Relaxed structures from a DFT study of HBr adsorbed on amorphous SiO2 with 2.1 OSiMe3 and 2.1 OH per nm²

They can include metastable forms and reference structures, such as a clean host or a free molecule. Learned potentials proposed many of the starting structures, and made any amorphous part.

A slab (BrC9H37O60Si32), relaxed in r2SCAN+rVV10 with the first 34 atoms held:
139
Lattice="12.0481 0 0 -0.1842 12.0409 0 0 0 31" pbc="T T F"
H 6.495 8.504 5
H 1.397 2.37 5.221
H 5.891 4.253 5.189
H 11.44 11.547 5.236
O 0.269 11.591 5.618
O 0.771 2.226 5.933
O 8.161 3.645 6.092
H 10.633 4.226 6.212
Si 6.606 3.958 6.436
Si 6.571 8.685 6.449
Si 0.771 0.764 6.654
O 7.192 10.182 6.744
H 2.94 4.14 6.884
Si 9.444 3.98 7.027
O 5.941 2.668 7.147
O 7.549 7.546 7.092
O 5.076 8.57 7.086
O 2.237 0.405 7.21
O 6.488 5.182 7.481
O 9.145 0.083 7.704
O 11.695 0.874 7.784
O 9.067 5.368 7.81
O 3.884 10.753 7.875
O 9.703 2.679 7.951
Si 7.654 6.183 7.968
Si 7.948 10.878 8
Si 3.326 0.06 8.346
Si 10.2 1.178 8.301
Si 4.285 9.267 8.312
O 8.806 9.659 8.647
O 2.967 8.441 8.835
O 6.863 11.426 9.101
O 5.329 9.28 9.562
O 2.308 11.819 9.685
Si 3.016 4.298 8.332
O 3.02 5.894 8.454
O 4.473 1.163 8.661
Si 5.366 2.514 8.667
O 4.386 3.746 8.99
O 1.809 3.603 9.164
O 7.324 6.428 9.534
Si 2.852 7.018 9.572
O 6.537 2.615 9.802
O 10.34 1.09 9.906
Si 9.207 9.472 10.209
O 1.411 6.779 10.276
O 10.69 10.014 10.465
O 11.74 3.256 10.563
O 4.141 7.024 10.572
Si 1.308 3.318 10.682
O 9.009 7.963 10.721
Si 7.106 11.477 10.699
O 9.05 3.164 10.785
Si 10.463 2.348 10.934
Si 4.962 8.397 10.909
Si 7.612 2.432 11.004
Si 7.663 7.083 10.967
Si 2.017 0.292 11.142
O 7.937 0.852 11.078
O 8.187 10.358 11.1
O 1.977 1.926 11.222
O 0.331 11.818 11.376
O 6.41 7.995 11.495
O 1.693 4.58 11.655
O 5.852 11.264 11.695
Si 1.168 6.128 11.751
O 3.959 9.247 11.845
Si 11.415 10.602 11.785
O 7.947 6.034 12.153
O 11.703 6.164 12.336
O 0.228 9.352 12.331
O 2.779 11.631 12.262
O 10.727 1.823 12.432
O 7.125 2.781 12.514
O 1.95 7.196 12.712
O 10.31 11.237 12.819
Si 3.364 10.273 12.947
Si 1.151 8.48 13.348
Si 5.953 11.228 13.339
H 8.009 10.348 13.37
Si 10.302 0.689 13.498
Si 8.28 6.361 13.726
Si 7.356 1.842 13.839
H 4.316 3.393 13.83
O 9.723 7.104 13.793
O 7.162 10.248 13.825
O 6.225 0.697 13.869
O 8.76 1.033 13.886
Si 11.242 6.571 13.868
O 2.258 9.529 13.868
O 4.577 10.656 13.93
H 5.272 4.867 14.002
H 7.14 8.3 14.11
O 7.156 7.361 14.361
O 0.115 7.829 14.401
C 4.688 4.125 14.553
O 8.432 5.045 14.606
H 7.852 4.275 14.707
O 11.205 0.74 14.816
O 11.467 5.323 14.83
H 3.829 4.651 14.975
O 7.125 2.778 15.13
H 10.538 9.671 15.199
H 5.617 7.339 15.325
H 0.486 2.636 15.673
H 1.309 10.939 15.743
H 4.461 1.152 15.835
H 1.864 3.734 15.761
H 9.091 10.508 15.782
Si 5.697 3.304 15.884
Br 4.385 7.608 16.038
C 10.144 10.303 15.997
Si 11.114 11.877 16.222
C 0.937 3.439 16.259
Si 11.833 4.892 16.391
C 0.865 11.546 16.535
H 1.614 0.439 16.598
C 4.811 1.84 16.606
H 9.704 3.678 16.732
H 1.555 6.59 16.718
H 6.811 5.319 16.792
H 10.173 9.715 16.919
H 3.94 2.182 17.172
H 1.2 3.041 17.244
C 6.263 4.471 17.207
C 0.632 6.318 17.236
H 5.452 1.282 17.292
C 10.241 4.472 17.254
H 9.584 5.344 17.28
H -0.004 7.206 17.267
H 9.51 1.114 17.353
H 1.004 11.008 17.477
C 10.539 0.836 17.594
H 11.097 1.753 17.784
H 5.409 4.87 17.759
H 6.92 3.959 17.914
H 10.417 4.149 18.284
H 0.892 6.055 18.265
H 10.519 0.256 18.52

A slab (BrC9H37O60Si32), relaxed in r2SCAN+rVV10 with the first 34 atoms held:
139
Lattice="12.0481 0 0 -0.1842 12.0409 0 0 0 31" pbc="T T F"
H 6.495 8.504 5
H 1.397 2.37 5.221
H 5.891 4.253 5.189
H 11.44 11.547 5.236
O 0.269 11.591 5.618
O 0.771 2.226 5.933
O 8.161 3.645 6.092
H 10.633 4.226 6.212
Si 6.606 3.958 6.436
Si 6.571 8.685 6.449
Si 0.771 0.764 6.654
O 7.192 10.182 6.744
H 2.94 4.14 6.884
Si 9.444 3.98 7.027
O 5.941 2.668 7.147
O 7.549 7.546 7.092
O 5.076 8.57 7.086
O 2.237 0.405 7.21
O 6.488 5.182 7.481
O 9.145 0.083 7.704
O 11.695 0.874 7.784
O 9.067 5.368 7.81
O 3.884 10.753 7.875
O 9.703 2.679 7.951
Si 7.654 6.183 7.968
Si 7.948 10.878 8
Si 3.326 0.06 8.346
Si 10.2 1.178 8.301
Si 4.285 9.267 8.312
O 8.806 9.659 8.647
O 2.967 8.441 8.835
O 6.863 11.426 9.101
O 5.329 9.28 9.562
O 2.308 11.819 9.685
Si 3.017 4.298 8.331
O 3.025 5.894 8.452
O 4.474 1.162 8.661
Si 5.366 2.513 8.667
O 4.386 3.744 8.991
O 1.809 3.605 9.163
O 7.324 6.429 9.534
Si 2.853 7.017 9.57
O 6.539 2.614 9.8
O 10.341 1.091 9.907
Si 9.206 9.473 10.209
O 1.41 6.776 10.27
O 10.688 10.017 10.467
O 11.74 3.258 10.562
O 4.14 7.024 10.573
Si 1.308 3.319 10.681
O 9.009 7.964 10.721
Si 7.106 11.478 10.699
O 9.05 3.165 10.785
Si 10.463 2.35 10.934
Si 4.962 8.398 10.91
Si 7.612 2.432 11.003
Si 7.663 7.084 10.966
Si 2.017 0.293 11.141
O 7.938 0.852 11.079
O 8.185 10.358 11.101
O 1.977 1.927 11.22
O 0.331 11.819 11.378
O 6.41 7.995 11.496
O 1.694 4.581 11.655
Si 1.168 6.129 11.747
O 5.851 11.265 11.694
O 3.958 9.248 11.844
Si 11.411 10.606 11.788
O 7.948 6.034 12.152
O 11.703 6.163 12.333
O 0.219 9.354 12.336
O 2.779 11.633 12.262
O 10.728 1.827 12.433
O 7.12 2.782 12.51
O 1.948 7.201 12.704
O 10.306 11.245 12.819
Si 3.363 10.274 12.947
Si 1.148 8.481 13.347
Si 5.952 11.226 13.338
H 8.006 10.339 13.362
Si 10.3 0.696 13.5
Si 8.283 6.354 13.725
Si 7.351 1.846 13.838
H 4.316 3.347 13.77
O 9.726 7.096 13.797
O 7.161 10.245 13.823
O 6.227 0.695 13.868
O 8.76 1.046 13.891
H 5.251 4.835 13.93
Si 11.245 6.565 13.868
O 2.254 9.532 13.866
O 4.577 10.656 13.929
H 7.144 8.292 14.12
O 7.159 7.352 14.366
O 0.119 7.822 14.402
C 4.665 4.097 14.485
O 8.437 5.033 14.595
H 7.843 4.274 14.713
O 11.204 0.744 14.818
O 11.476 5.314 14.825
H 3.793 4.62 14.88
O 7.106 2.784 15.125
H 10.543 9.671 15.18
H 5.592 7.322 15.278
H 0.493 2.627 15.682
H 1.313 10.938 15.736
H 4.447 1.147 15.816
Si 5.661 3.31 15.847
H 1.863 3.733 15.783
H 9.095 10.503 15.77
Br 4.332 7.578 15.949
C 10.149 10.297 15.982
Si 11.116 11.872 16.218
C 0.933 3.433 16.272
Si 11.817 4.878 16.39
C 0.868 11.543 16.53
H 1.616 0.435 16.595
C 4.778 1.851 16.581
H 9.695 3.642 16.695
H 6.746 5.35 16.74
H 1.529 6.576 16.764
H 10.179 9.704 16.901
H 3.895 2.193 17.128
C 10.213 4.443 17.224
C 6.199 4.503 17.159
H 9.546 5.308 17.234
H 5.415 1.311 17.286
H 1.188 3.038 17.259
C 0.591 6.307 17.254
H -0.045 7.195 17.262
H 9.509 1.093 17.361
H 1.008 11.003 17.47
C 10.539 0.816 17.599
H 5.335 4.903 17.694
H 11.094 1.733 17.799
H 6.851 4.006 17.882
H 10.373 4.125 18.258
H 0.819 6.049 18.292
H 10.521 0.228 18.52

A slab (BrC9H37O60Si32), relaxed in r2SCAN+rVV10 with the first 34 atoms held:
139
Lattice="12.0481 0 0 -0.1842 12.0409 0 0 0 31" pbc="T T F"
H 6.495 8.504 5
H 1.397 2.37 5.221
H 5.891 4.253 5.189
H 11.44 11.547 5.236
O 0.269 11.591 5.618
O 0.771 2.226 5.933
O 8.161 3.645 6.092
H 10.633 4.226 6.212
Si 6.606 3.958 6.436
Si 6.571 8.685 6.449
Si 0.771 0.764 6.654
O 7.192 10.182 6.744
H 2.94 4.14 6.884
Si 9.444 3.98 7.027
O 5.941 2.668 7.147
O 7.549 7.546 7.092
O 5.076 8.57 7.086
O 2.237 0.405 7.21
O 6.488 5.182 7.481
O 9.145 0.083 7.704
O 11.695 0.874 7.784
O 9.067 5.368 7.81
O 3.884 10.753 7.875
O 9.703 2.679 7.951
Si 7.654 6.183 7.968
Si 7.948 10.878 8
Si 3.326 0.06 8.346
Si 10.2 1.178 8.301
Si 4.285 9.267 8.312
O 8.806 9.659 8.647
O 2.967 8.441 8.835
O 6.863 11.426 9.101
O 5.329 9.28 9.562
O 2.308 11.819 9.685
Si 3.014 4.296 8.331
O 3.021 5.893 8.45
O 4.474 1.162 8.661
Si 5.366 2.514 8.668
O 4.384 3.744 8.99
O 1.806 3.602 9.162
O 7.322 6.429 9.534
Si 2.853 7.016 9.568
O 6.533 2.618 9.809
O 10.333 1.089 9.907
Si 9.205 9.471 10.21
O 1.411 6.78 10.269
O 10.69 10.007 10.468
O 11.736 3.25 10.562
O 4.142 7.02 10.568
Si 1.303 3.314 10.68
O 9.005 7.963 10.723
Si 7.103 11.477 10.7
O 9.044 3.163 10.792
Si 10.457 2.345 10.937
Si 4.96 8.396 10.907
Si 7.605 2.434 11.015
Si 7.659 7.084 10.967
Si 2.012 0.291 11.14
O 7.927 0.853 11.085
O 8.187 10.361 11.099
O 1.978 1.925 11.22
O 0.322 11.827 11.364
O 6.406 7.996 11.498
O 1.687 4.579 11.651
Si 1.161 6.127 11.74
O 5.847 11.256 11.692
O 3.951 9.244 11.837
Si 11.414 10.607 11.782
O 7.938 6.033 12.153
O 11.693 6.173 12.313
O 0.248 9.369 12.326
O 2.761 11.62 12.267
O 10.721 1.821 12.434
O 7.121 2.784 12.527
O 1.944 7.187 12.709
O 10.311 11.236 12.819
Si 3.359 10.265 12.945
Si 1.148 8.477 13.342
Si 5.949 11.222 13.336
H 8.014 10.351 13.412
Si 10.295 0.687 13.501
Si 8.274 6.351 13.725
Si 7.346 1.838 13.849
O 9.722 7.078 13.796
O 7.149 10.235 13.828
O 6.219 0.689 13.864
O 8.751 1.023 13.882
Si 11.245 6.562 13.856
O 2.274 9.5 13.878
O 4.575 10.642 13.927
H 7.075 8.28 14.061
O 7.161 7.363 14.37
O 0.104 7.831 14.387
O 8.398 5.045 14.624
H 4.521 4.344 14.672
H 7.786 4.298 14.715
O 11.197 0.741 14.819
O 11.504 5.309 14.8
O 7.125 2.761 15.145
H 10.495 9.68 15.189
H 5.608 5.442 15.536
H 4.242 1.407 15.581
H 0.562 2.616 15.583
H 1.945 3.714 15.591
C 4.975 4.558 15.644
H 1.291 10.912 15.719
H 9.064 10.528 15.799
C 10.118 10.31 15.997
C 1.047 3.419 16.141
H 7.286 7.494 16.106
Si 11.109 11.87 16.222
Si 5.924 3.096 16.29
H 4.17 4.821 16.336
Si 11.952 4.873 16.34
C 4.814 1.618 16.487
C 0.859 11.52 16.516
H 1.618 0.406 16.577
H 1.69 6.58 16.592
H 5.37 0.715 16.747
H 9.832 3.682 16.749
H 10.144 9.711 16.912
H 1.365 3.022 17.108
C 0.796 6.293 17.15
H 0.157 7.176 17.227
H 4.102 1.813 17.294
C 10.394 4.465 17.262
H 9.752 5.348 17.311
H 9.543 1.146 17.365
H 1 10.977 17.454
C 10.565 0.839 17.602
Br 7.423 7.583 17.555
H 7.477 4.356 17.728
H 11.148 1.741 17.794
C 6.819 3.495 17.861
H 7.424 2.653 18.206
H 1.107 6.018 18.161
H 10.591 4.134 18.284
H 10.532 0.256 18.526
H 6.107 3.744 18.652

A slab (BrC9H37O60Si32), relaxed in r2SCAN+rVV10 with the first 34 atoms held:
139
Lattice="12.0481 0 0 -0.1842 12.0409 0 0 0 31" pbc="T T F"
H 6.495 8.504 5
H 1.397 2.37 5.221
H 5.891 4.253 5.189
H 11.44 11.547 5.236
O 0.269 11.591 5.618
O 0.771 2.226 5.933
O 8.161 3.645 6.092
H 10.633 4.226 6.212
Si 6.606 3.958 6.436
Si 6.571 8.685 6.449
Si 0.771 0.764 6.654
O 7.192 10.182 6.744
H 2.94 4.14 6.884
Si 9.444 3.98 7.027
O 5.941 2.668 7.147
O 7.549 7.546 7.092
O 5.076 8.57 7.086
O 2.237 0.405 7.21
O 6.488 5.182 7.481
O 9.145 0.083 7.704
O 11.695 0.874 7.784
O 9.067 5.368 7.81
O 3.884 10.753 7.875
O 9.703 2.679 7.951
Si 7.654 6.183 7.968
Si 7.948 10.878 8
Si 3.326 0.06 8.346
Si 10.2 1.178 8.301
Si 4.285 9.267 8.312
O 8.806 9.659 8.647
O 2.967 8.441 8.835
O 6.863 11.426 9.101
O 5.329 9.28 9.562
O 2.308 11.819 9.685
Si 3.015 4.296 8.331
O 3.023 5.893 8.453
O 4.473 1.161 8.66
Si 5.365 2.513 8.667
O 4.384 3.743 8.99
O 1.805 3.603 9.16
O 7.313 6.444 9.526
Si 2.854 7.017 9.57
O 6.535 2.612 9.802
O 10.337 1.094 9.906
Si 9.2 9.473 10.211
O 1.413 6.78 10.273
O 10.679 10.023 10.472
O 11.738 3.256 10.564
O 4.142 7.024 10.572
Si 1.306 3.318 10.679
O 9.008 7.964 10.721
Si 7.103 11.48 10.7
O 9.042 3.167 10.783
Si 10.456 2.353 10.935
Si 4.968 8.394 10.911
Si 7.607 2.433 11.007
Si 7.668 7.076 10.963
Si 2.007 0.295 11.136
O 7.937 0.852 11.08
O 8.172 10.351 11.105
O 1.981 1.928 11.219
O 0.315 11.838 11.362
O 6.41 7.98 11.513
O 1.697 4.58 11.651
Si 1.166 6.125 11.745
O 5.845 11.272 11.696
Si 11.406 10.622 11.785
O 3.967 9.244 11.851
O 7.97 5.991 12.103
O 11.7 6.156 12.323
O 0.241 9.38 12.322
O 2.753 11.618 12.26
O 10.712 1.831 12.433
O 7.106 2.777 12.512
O 1.94 7.196 12.71
O 10.307 11.251 12.825
Si 3.352 10.268 12.945
Si 1.138 8.485 13.337
Si 5.929 11.247 13.339
H 7.959 10.269 13.379
Si 10.288 0.704 13.505
Si 8.319 6.192 13.694
Si 7.34 1.852 13.846
H 4.26 3.35 13.82
O 9.71 7.034 13.793
O 6.203 0.711 13.874
O 8.745 1.042 13.895
H 5.225 4.83 13.928
Si 11.245 6.554 13.861
O 2.265 9.505 13.878
O 7.117 10.254 13.854
O 4.556 10.669 13.932
H 6.845 7.845 14.103
O 8.634 4.8 14.406
O 7.122 6.988 14.445
O 0.087 7.841 14.378
C 4.645 4.107 14.508
H 7.98 4.167 14.745
O 11.2 0.766 14.816
O 11.543 5.326 14.829
H 3.789 4.644 14.924
O 7.1 2.781 15.142
H 10.694 9.661 15.227
H 9.188 10.485 15.656
H 0.478 2.657 15.75
H 1.348 11.059 15.774
Si 5.676 3.357 15.866
H 1.881 3.714 15.891
H 6.897 10.054 15.89
H 4.503 1.178 15.972
C 10.219 10.302 15.971
Si 11.119 11.911 16.227
C 0.924 3.452 16.35
Si 11.847 4.929 16.411
H 6.696 5.495 16.582
C 0.876 11.641 16.569
H 1.597 0.546 16.656
C 4.818 1.936 16.693
H 9.707 3.735 16.743
H 1.576 6.629 16.746
H 10.166 9.741 16.908
C 6.243 4.636 17.082
H 3.927 2.292 17.218
C 10.227 4.554 17.242
H 9.57 5.427 17.21
C 0.641 6.366 17.247
H 0.009 7.257 17.249
Br 6.465 10.254 17.238
H 9.431 1.056 17.312
H 1.13 3.057 17.349
H 5.467 1.45 17.424
H 1.015 11.09 17.503
C 10.47 0.838 17.577
H 5.395 5.007 17.665
H 10.973 1.785 17.773
H 6.972 4.22 17.781
H 10.372 4.28 18.291
H 0.876 6.12 18.286
H 10.458 0.263 18.507

A slab (C9H36O60Si32), relaxed in r2SCAN+rVV10 with the first 34 atoms held:
137
Lattice="12.0481 0 0 -0.1842 12.0409 0 0 0 31" pbc="T T F"
H 6.495 8.504 5
H 1.397 2.37 5.221
H 5.891 4.253 5.189
H 11.44 11.547 5.236
O 0.269 11.591 5.618
O 0.771 2.226 5.933
O 8.161 3.645 6.092
H 10.633 4.226 6.212
Si 6.606 3.958 6.436
Si 6.571 8.685 6.449
Si 0.771 0.764 6.654
O 7.192 10.182 6.744
H 2.94 4.14 6.884
Si 9.444 3.98 7.027
O 5.941 2.668 7.147
O 7.549 7.546 7.092
O 5.076 8.57 7.086
O 2.237 0.405 7.21
O 6.488 5.182 7.481
O 9.145 0.083 7.704
O 11.695 0.874 7.784
O 9.067 5.368 7.81
O 3.884 10.753 7.875
O 9.703 2.679 7.951
Si 7.654 6.183 7.968
Si 7.948 10.878 8
Si 3.326 0.06 8.346
Si 10.2 1.178 8.301
Si 4.285 9.267 8.312
O 8.806 9.659 8.647
O 2.967 8.441 8.835
O 6.863 11.426 9.101
O 5.329 9.28 9.562
O 2.308 11.819 9.685
Si 3.015 4.296 8.332
O 3.021 5.893 8.454
O 4.473 1.162 8.66
Si 5.365 2.513 8.666
O 4.385 3.743 8.991
O 1.806 3.602 9.162
O 7.318 6.439 9.528
Si 2.855 7.017 9.57
O 6.538 2.611 9.797
O 10.338 1.093 9.907
Si 9.203 9.472 10.21
O 1.414 6.781 10.274
O 10.683 10.021 10.47
O 11.739 3.255 10.567
O 4.143 7.022 10.571
Si 1.307 3.316 10.681
O 9.011 7.963 10.72
Si 7.102 11.477 10.701
O 9.044 3.163 10.792
Si 10.458 2.35 10.938
Si 4.968 8.394 10.91
Si 7.606 2.429 11.005
Si 7.668 7.078 10.965
Si 2.012 0.293 11.139
O 7.937 0.849 11.079
O 8.178 10.352 11.103
O 1.982 1.927 11.221
O 0.321 11.833 11.366
O 6.413 7.986 11.504
O 1.697 4.579 11.653
Si 1.168 6.126 11.746
O 5.847 11.266 11.698
O 3.963 9.243 11.846
Si 11.408 10.618 11.785
O 7.967 6.005 12.118
O 11.702 6.16 12.326
O 0.24 9.376 12.326
O 2.76 11.62 12.264
O 10.721 1.825 12.435
O 7.094 2.771 12.506
O 1.943 7.194 12.713
O 10.308 11.248 12.824
Si 3.36 10.267 12.945
Si 1.143 8.484 13.34
H 7.962 10.251 13.329
Si 5.948 11.222 13.344
Si 10.284 0.699 13.503
Si 8.309 6.238 13.706
Si 7.332 1.846 13.838
H 4.27 3.393 13.757
O 9.717 7.054 13.797
O 7.141 10.237 13.837
O 6.211 0.691 13.88
O 8.745 1.054 13.892
H 5.236 4.868 13.901
Si 11.246 6.56 13.862
O 2.269 9.506 13.877
O 4.566 10.656 13.934
H 6.987 8.001 14.216
O 8.596 4.85 14.439
O 7.133 7.074 14.442
O 0.097 7.839 14.387
C 4.646 4.139 14.463
H 7.942 4.193 14.726
O 11.182 0.751 14.826
O 11.53 5.325 14.827
H 3.784 4.673 14.871
O 7.081 2.784 15.128
H 10.531 9.672 15.212
H 0.492 2.641 15.722
H 1.284 10.957 15.741
Si 5.652 3.368 15.826
H 9.074 10.511 15.762
H 4.447 1.207 15.888
H 1.878 3.722 15.852
C 10.123 10.309 15.999
Si 11.089 11.885 16.228
C 0.931 3.441 16.32
Si 11.832 4.902 16.4
C 0.841 11.553 16.542
H 1.589 0.444 16.618
C 4.766 1.945 16.626
H 6.673 5.489 16.577
H 9.706 3.678 16.701
H 1.54 6.614 16.78
H 10.136 9.728 16.926
C 6.204 4.632 17.066
H 3.875 2.303 17.15
C 10.215 4.492 17.22
H 9.548 5.357 17.199
H 1.155 3.045 17.314
C 0.603 6.335 17.267
H -0.039 7.218 17.273
H 9.482 1.109 17.367
H 5.403 1.441 17.356
H 0.978 11.001 17.475
C 10.514 0.838 17.604
H 5.349 5.005 17.635
H 11.065 1.759 17.793
H 6.919 4.206 17.773
H 10.359 4.199 18.263
H 0.828 6.077 18.306
H 10.501 0.258 18.531
